Relaxed surfaces of FeGaPt2 (I4/mmm)

Miller indices refer to the conventional cell with roughly a = 4.0 Å, c = 7.2 Å. A slab's termination, or an adsorbate's site, needn't be the most stable one. Unless it was free, the lattice is the bulk crystal's, which may come from another functional.

A (112) slab (4 Fe, 4 Ga and 8 Pt atoms, net moment 15.1 μB), relaxed in r2SCAN:
16
Lattice="4.6237 0 0 0 5.5525 0 0 0 20.8802" pbc="T T F"
Ga 0.444 2.776 6.958
Fe 0.451 0 7.054
Pt 2.784 1.386 7.199
Pt 2.784 4.166 7.199
Ga 3.03 0 9.334
Pt 0.702 1.394 9.315
Pt 0.702 4.158 9.315
Fe 3.019 2.776 9.357
Fe 1.227 0 11.524
Ga 1.217 2.776 11.547
Pt 3.545 1.382 11.566
Pt 3.545 4.17 11.566
Pt 1.463 1.39 13.682
Pt 1.463 4.162 13.682
Fe 3.795 2.776 13.826
Ga 3.802 0 13.922

A (112) slab with O added as an adsorbate (8 Fe, 8 Ga, 1 O and 16 Pt atoms, net moment 30.2 μB), relaxed in r2SCAN with the first 16 atoms held:
33
Lattice="4.6237 5.5525 0 -4.6237 5.5525 0 0 0 20.8802" pbc="T T F"
Ga 0.444 2.776 5.708
Ga 0.444 8.329 5.708
Fe -4.172 5.552 5.804
Fe 0.451 5.552 5.804
Pt -1.84 4.166 5.949
Pt 2.784 4.166 5.949
Pt -1.84 6.939 5.949
Pt 2.784 6.939 5.949
Pt 0.702 1.394 8.065
Fe -1.604 2.776 8.107
Pt 0.702 4.158 8.065
Ga -1.594 5.552 8.084
Ga 3.03 5.552 8.084
Pt 0.702 6.947 8.065
Fe -1.604 8.329 8.107
Pt 0.702 9.711 8.065
Pt -1.043 1.393 10.336
Ga 1.201 2.796 10.295
Fe 1.217 5.543 10.275
Fe -3.375 5.556 10.257
Pt -1.065 6.937 10.304
Ga 1.228 8.33 10.264
Pt -1.09 9.729 10.311
Pt -1.069 4.182 10.35
Pt -3.168 4.166 12.393
Pt -3.082 6.941 12.4
Pt 1.555 6.954 12.382
Pt 1.792 4.181 12.451
Fe -0.768 2.795 12.647
Fe -0.7 8.292 12.574
Ga 3.927 5.61 12.708
Ga -0.821 5.692 12.782
O -0.033 4.207 13.634

A (112) slab with O added as an adsorbate (8 Fe, 8 Ga, 1 O and 16 Pt atoms, net moment 30.3 μB), relaxed in r2SCAN with the first 16 atoms held:
33
Lattice="4.6237 5.5525 0 -4.6237 5.5525 0 0 0 20.8802" pbc="T T F"
Ga 0.444 2.776 5.708
Ga 0.444 8.329 5.708
Fe -4.172 5.552 5.804
Fe 0.451 5.552 5.804
Pt -1.84 4.166 5.949
Pt 2.784 4.166 5.949
Pt -1.84 6.939 5.949
Pt 2.784 6.939 5.949
Pt 0.702 1.394 8.065
Fe -1.604 2.776 8.107
Pt 0.702 4.158 8.065
Ga -1.594 5.552 8.084
Ga 3.03 5.552 8.084
Pt 0.702 6.947 8.065
Fe -1.604 8.329 8.107
Pt 0.702 9.711 8.065
Pt -1.157 1.389 10.322
Ga 1.184 2.757 10.274
Pt -1.133 4.172 10.345
Fe -3.427 5.531 10.3
Fe 1.186 5.539 10.262
Pt -1.134 6.92 10.307
Ga 1.199 8.348 10.314
Pt -1.095 9.72 10.327
Pt 0.999 1.384 12.433
Pt 1.123 4.144 12.405
Pt 1.056 6.933 12.433
Pt 0.779 9.72 12.525
Fe -1.256 2.798 12.639
Fe -1.335 8.261 12.569
Ga 3.284 5.587 12.676
Ga -1.184 5.663 12.755
O -1.976 4.204 13.641

A (112) slab (8 Fe, 8 Ga and 16 Pt atoms, net moment 30.1 μB), relaxed in r2SCAN with the first 16 atoms held:
32
Lattice="4.6237 5.5525 0 -4.6237 5.5525 0 0 0 20.8802" pbc="T T F"
Ga 0.444 2.776 5.708
Ga 0.444 8.329 5.708
Fe -4.172 5.552 5.804
Fe 0.451 5.552 5.804
Pt -1.84 4.166 5.949
Pt 2.784 4.166 5.949
Pt -1.84 6.939 5.949
Pt 2.784 6.939 5.949
Pt 0.702 1.394 8.065
Fe -1.604 2.776 8.107
Pt 0.702 4.158 8.065
Ga -1.594 5.552 8.084
Ga 3.03 5.552 8.084
Pt 0.702 6.947 8.065
Fe -1.604 8.329 8.107
Pt 0.702 9.711 8.065
Pt -1.07 1.382 10.316
Ga 1.223 2.775 10.296
Pt -1.069 4.17 10.321
Fe -3.387 5.551 10.272
Fe 1.235 5.552 10.271
Pt -1.072 6.934 10.316
Ga 1.223 8.327 10.294
Pt -1.071 9.723 10.317
Pt -3.142 4.16 12.428
Pt 1.487 4.159 12.428
Pt -3.142 6.938 12.431
Pt 1.487 6.94 12.428
Fe -0.806 2.774 12.578
Fe -0.805 8.321 12.577
Ga 3.822 5.55 12.677
Ga -0.799 5.551 12.679
